Relaxed surfaces of B3W2 (R-3m)

Miller indices refer to the conventional cell with roughly a = 3.0 Å, c = 19.3 Å. A slab's termination, or an adsorbate's site, needn't be the most stable one. Unless it was free, the lattice is the bulk crystal's, which may come from another functional.

A (10-11) slab (18 B and 12 W atoms), relaxed in r2SCAN+rVV10:
30
Lattice="3.0153 0 0 -1.5077 6.4943 0 0 0 29.0575" pbc="T T F"
W 0 5.156 7.64
B 0 0.177 7.736
B 0 2.907 8.037
B 1.508 3.589 8.341
W 1.507 1.369 8.75
W 1.507 5.42 9.943
B 1.507 3.256 10.333
B 1.507 0.341 10.638
B 0 3.948 11.059
W 0 1.739 11.319
W 0 5.796 12.554
B 0 3.605 12.853
B 0 0.707 13.225
B 1.508 4.29 13.629
W 1.508 2.097 13.932
W 1.507 6.148 15.126
B 1.508 3.954 15.428
B 1.508 1.043 15.833
B 0 4.639 16.205
W 0 2.448 16.503
W 1.508 0.011 17.738
B 0 4.297 17.998
B 0 1.409 18.419
B 1.508 4.989 18.724
W 1.508 2.824 19.115
W 0 0.381 20.307
B 1.508 4.655 20.716
B 0 5.338 21.02
B 1.508 1.573 21.321
W 0 3.088 21.417

A (10-14) slab (18 B and 12 W atoms), relaxed in r2SCAN+rVV10:
30
Lattice="3.0153 0 0 0 7.3172 0 0 0 28.0276" pbc="T T F"
B 1.385 3.678 7.95
W 2.892 2.17 8.217
B 1.385 6.993 8.411
W 2.892 5.192 8.461
B 2.892 0.114 9.234
B 1.385 1.079 9.654
W 1.385 3.232 10.349
B 2.892 4.825 10.506
W 1.385 6.404 10.74
B 1.385 1.331 11.482
B 2.892 2.254 11.941
W 2.892 4.501 12.682
B 1.385 6.05 12.871
W 2.892 0.298 12.997
B 2.892 2.565 13.75
B 1.385 3.476 14.243
W 1.385 5.743 14.996
B 2.892 7.308 15.122
W 1.385 1.539 15.311
B 1.385 3.787 16.052
B 2.892 4.71 16.511
W 2.892 6.954 17.253
B 1.385 1.216 17.487
W 2.892 2.809 17.644
B 2.892 4.962 18.339
B 1.385 5.927 18.759
W 1.385 0.849 19.532
B 2.892 6.365 19.582
W 1.385 3.87 19.776
B 2.892 2.363 20.043

A (01-12) slab (36 B and 24 W atoms), relaxed in r2SCAN+rVV10:
60
Lattice="6.0307 0 0 3.0153 6.667 0 0 0 29.8646" pbc="T T F"
B 3.015 6.641 7.43
B 6.031 3.988 8.37
B 3.015 4.005 8.522
W 4.564 5.687 8.597
W 7.498 5.687 8.597
W 6.031 1.648 8.743
W 3.015 1.719 8.864
B 4.536 3.459 8.987
B 7.526 3.459 8.987
B 1.5 0.693 9.905
B 4.531 0.693 9.905
B 4.519 4.535 10.669
B 7.542 4.535 10.669
W 3.015 6.312 11.049
W 6.031 6.323 11.077
W 1.509 2.388 11.254
W 4.522 2.388 11.254
B 3.015 4.186 11.649
B 6.031 4.191 11.646
B 3.015 1.364 12.415
B 6.031 1.353 12.41
B 3.015 5.201 13.179
B 6.031 5.205 13.18
W 1.506 0.342 13.589
W 4.525 0.342 13.589
W 3.015 3.071 13.759
W 6.031 3.071 13.752
B 4.525 4.877 14.168
B 7.536 4.877 14.168
B 1.507 2.046 14.932
B 4.523 2.046 14.932
B 4.521 5.882 15.697
B 7.54 5.882 15.697
W 3.015 1.021 16.105
W 6.031 1.02 16.113
W 4.525 3.749 16.275
W 7.537 3.749 16.275
B 3.015 5.553 16.685
B 6.031 5.557 16.686
B 3.015 2.727 17.449
B 6.031 2.738 17.455
B 3.015 6.567 18.219
B 6.031 6.572 18.216
W 1.509 1.703 18.61
W 4.522 1.703 18.61
W 3.015 4.435 18.788
W 6.031 4.446 18.815
B 4.527 6.224 19.195
B 7.534 6.224 19.195
B 4.531 3.398 19.959
B 7.531 3.398 19.959
B 1.495 0.632 20.877
B 4.536 0.632 20.877
W 3.015 2.372 21
W 6.031 2.443 21.122
B 3.015 0.086 21.342
W 4.482 5.072 21.268
W 7.579 5.072 21.268
B 6.031 0.104 21.495
B 6.031 4.117 22.435

A (10-17) slab (18 B and 12 W atoms), relaxed in r2SCAN+rVV10:
30
Lattice="3.0153 0 0 -1.5077 8.8626 0 0 0 24.7357" pbc="T T F"
B 1.508 8.744 7.348
W 1.508 1.371 7.575
B 1.508 4.308 7.792
B 0 5.068 7.766
W 0 7.311 8.011
W 0 3.356 9.139
B 1.508 1.71 9.538
B 0 5.699 9.469
B 1.508 6.7 9.689
W 0 0.109 9.778
W 1.508 5.017 11.184
B 1.508 7.414 11.345
B 0 3.48 11.388
B 0 8.422 11.55
W 1.508 1.928 11.666
W 0 6.82 13.07
B 1.508 0.326 13.186
B 1.508 5.268 13.348
B 0 1.335 13.391
W 0 3.731 13.551
B 0 2.049 15.047
W 1.508 8.639 14.958
B 0 7.039 15.198
B 1.508 3.05 15.267
W 1.508 5.392 15.597
W 1.508 1.437 16.725
B 0 4.44 16.943
B 1.508 3.68 16.97
W 0 7.377 17.16
B 0 0.004 17.388
